Relaxed surfaces of Mg2IrCu3 (R-3m)

Miller indices refer to the conventional cell with roughly a = 4.8 Å, c = 13.0 Å. A slab's termination, or an adsorbate's site, needn't be the most stable one. Unless it was free, the lattice is the bulk crystal's, which may come from another functional.

A (0001) slab (6 Cu, 2 Ir and 4 Mg atoms), relaxed in RPBE with the first 6 atoms held:
12
Lattice="4.9332 0 0 -2.4666 4.2723 0 0 0 21.3807" pbc="T T F"
Mg 0 0 6.004
Ir 2.467 1.424 6.473
Mg 0 2.848 6.878
Cu 1.233 0.712 8.596
Cu 3.7 0.712 8.596
Cu 2.467 2.848 8.596
Mg 0 2.848 10.232
Ir 0 0 10.753
Mg 2.467 1.424 11.308
Cu 0 1.45 12.832
Cu -1.211 3.548 12.832
Cu 1.211 3.548 12.832

A (0001) slab with C added as an adsorbate (1 C, 18 Cu, 6 Ir and 12 Mg atoms), relaxed in RPBE with the first 18 atoms held:
37
Lattice="0 8.5446 0 -7.3998 4.2723 0 0 0 21.3807" pbc="T T F"
Cu 0 1.449 6.022
Cu -6.145 3.548 6.022
Cu -3.722 3.548 6.022
Cu -1.212 3.548 6.022
Cu -2.467 5.721 6.022
Cu -6.188 7.82 6.022
Cu -3.678 7.82 6.022
Cu -1.255 7.82 6.022
Cu -4.933 9.994 6.022
Mg -2.467 1.424 7.599
Mg -4.933 5.696 7.599
Mg 0 5.696 7.599
Ir 0 0 8.097
Ir -2.467 4.272 8.097
Ir -4.933 8.545 8.097
Mg -4.933 2.848 8.596
Mg 0 2.848 8.596
Mg -2.467 7.121 8.596
Cu -4.933 7.115 10.194
Cu -2.489 2.834 10.276
Cu -6.169 4.988 10.27
Cu -3.698 4.988 10.27
Cu -1.241 4.958 10.267
Cu -6.166 9.227 10.278
Cu -3.701 9.227 10.278
Cu -1.226 9.23 10.267
Cu -7.377 11.378 10.276
Mg -0.031 2.819 11.986
Mg -2.436 7.091 11.986
Mg -4.933 11.269 12.005
Ir -0.037 5.633 12.39
Ir -4.933 5.705 12.439
Ir -2.43 9.906 12.39
Mg -2.493 4.191 12.949
Mg -4.933 8.497 12.917
Mg -7.374 12.735 12.949
C -4.933 4.422 13.671

A (0001) slab with C added as an adsorbate (1 C, 18 Cu, 6 Ir and 12 Mg atoms), relaxed in RPBE with the first 18 atoms held:
37
Lattice="0 8.5446 0 -7.3998 4.2723 0 0 0 21.3807" pbc="T T F"
Cu 0 1.449 6.022
Cu -6.145 3.548 6.022
Cu -3.722 3.548 6.022
Cu -1.212 3.548 6.022
Cu -2.467 5.721 6.022
Cu -6.188 7.82 6.022
Cu -3.678 7.82 6.022
Cu -1.255 7.82 6.022
Cu -4.933 9.994 6.022
Mg -2.467 1.424 7.599
Mg -4.933 5.696 7.599
Mg 0 5.696 7.599
Ir 0 0 8.097
Ir -2.467 4.272 8.097
Ir -4.933 8.545 8.097
Mg -4.933 2.848 8.596
Mg 0 2.848 8.596
Mg -2.467 7.121 8.596
Cu -1.249 0.737 10.155
Cu -6.151 5.01 10.155
Cu -1.264 5.031 10.21
Cu -6.136 9.303 10.21
Cu 0 7.146 10.26
Cu -2.512 2.865 10.353
Cu -4.888 7.137 10.353
Cu -3.715 5.001 10.498
Cu -3.685 9.274 10.498
Mg 0 3.102 11.582
Mg -2.357 7.171 11.947
Mg -5.042 11.444 11.947
Ir 0 5.677 12.372
Ir -1.821 1.393 12.55
Ir -5.579 5.665 12.55
Mg -2.345 4.26 12.913
Mg -5.054 8.532 12.913
C 0 1.397 13.023
Mg 0 7.857 13.778

A (0001) slab with C added as an adsorbate (1 C, 18 Cu, 6 Ir and 12 Mg atoms), relaxed in RPBE with the first 18 atoms held:
37
Lattice="0 8.5446 0 -7.3998 4.2723 0 0 0 21.3807" pbc="T T F"
Cu 0 1.449 6.022
Cu -6.145 3.548 6.022
Cu -3.722 3.548 6.022
Cu -1.212 3.548 6.022
Cu -2.467 5.721 6.022
Cu -6.188 7.82 6.022
Cu -3.678 7.82 6.022
Cu -1.255 7.82 6.022
Cu -4.933 9.994 6.022
Mg -2.467 1.424 7.599
Mg -4.933 5.696 7.599
Mg 0 5.696 7.599
Ir 0 0 8.097
Ir -2.467 4.272 8.097
Ir -4.933 8.545 8.097
Mg -4.933 2.848 8.596
Mg 0 2.848 8.596
Mg -2.467 7.121 8.596
Cu -1.23 0.713 10.254
Cu -2.469 2.851 10.254
Cu -6.172 4.981 10.276
Cu -3.694 4.981 10.276
Cu -1.237 4.985 10.254
Cu -4.933 7.127 10.276
Cu -6.165 9.253 10.254
Cu -3.701 9.253 10.254
Cu -7.398 11.396 10.254
Mg -0.02 2.86 11.948
Mg -2.446 7.132 11.948
Mg -4.933 11.369 11.948
Ir -2.467 1.424 12.375
Ir 0 5.696 12.375
Ir -4.933 5.696 12.518
Mg -2.447 4.261 12.877
Mg -0.02 8.533 12.877
Mg -4.933 8.567 12.877
C -4.933 5.696 14.26

A (0001) slab (18 Cu, 6 Ir and 12 Mg atoms), relaxed in RPBE with the first 18 atoms held:
36
Lattice="0 8.5446 0 -7.3998 4.2723 0 0 0 21.3807" pbc="T T F"
Cu 0 1.449 6.022
Cu -6.145 3.548 6.022
Cu -3.722 3.548 6.022
Cu -1.212 3.548 6.022
Cu -2.467 5.721 6.022
Cu -6.188 7.82 6.022
Cu -3.678 7.82 6.022
Cu -1.255 7.82 6.022
Cu -4.933 9.994 6.022
Mg -2.467 1.424 7.599
Mg -4.933 5.696 7.599
Mg 0 5.696 7.599
Ir 0 0 8.097
Ir -2.467 4.272 8.097
Ir -4.933 8.545 8.097
Mg -4.933 2.848 8.596
Mg 0 2.848 8.596
Mg -2.467 7.121 8.596
Cu -2.467 2.848 10.26
Cu -6.169 4.98 10.259
Cu -3.697 4.98 10.258
Cu -1.236 4.98 10.258
Cu -4.933 7.12 10.26
Cu 0 7.12 10.26
Cu -6.164 9.252 10.258
Cu -3.703 9.252 10.258
Cu -1.231 9.252 10.259
Mg 0 2.84 11.973
Mg -2.466 7.114 11.971
Mg -4.933 11.386 11.971
Ir -4.932 5.686 12.379
Ir 0 5.687 12.379
Ir -2.468 9.959 12.379
Mg -2.466 4.265 12.86
Mg -4.933 8.537 12.86
Mg 0 8.536 12.861
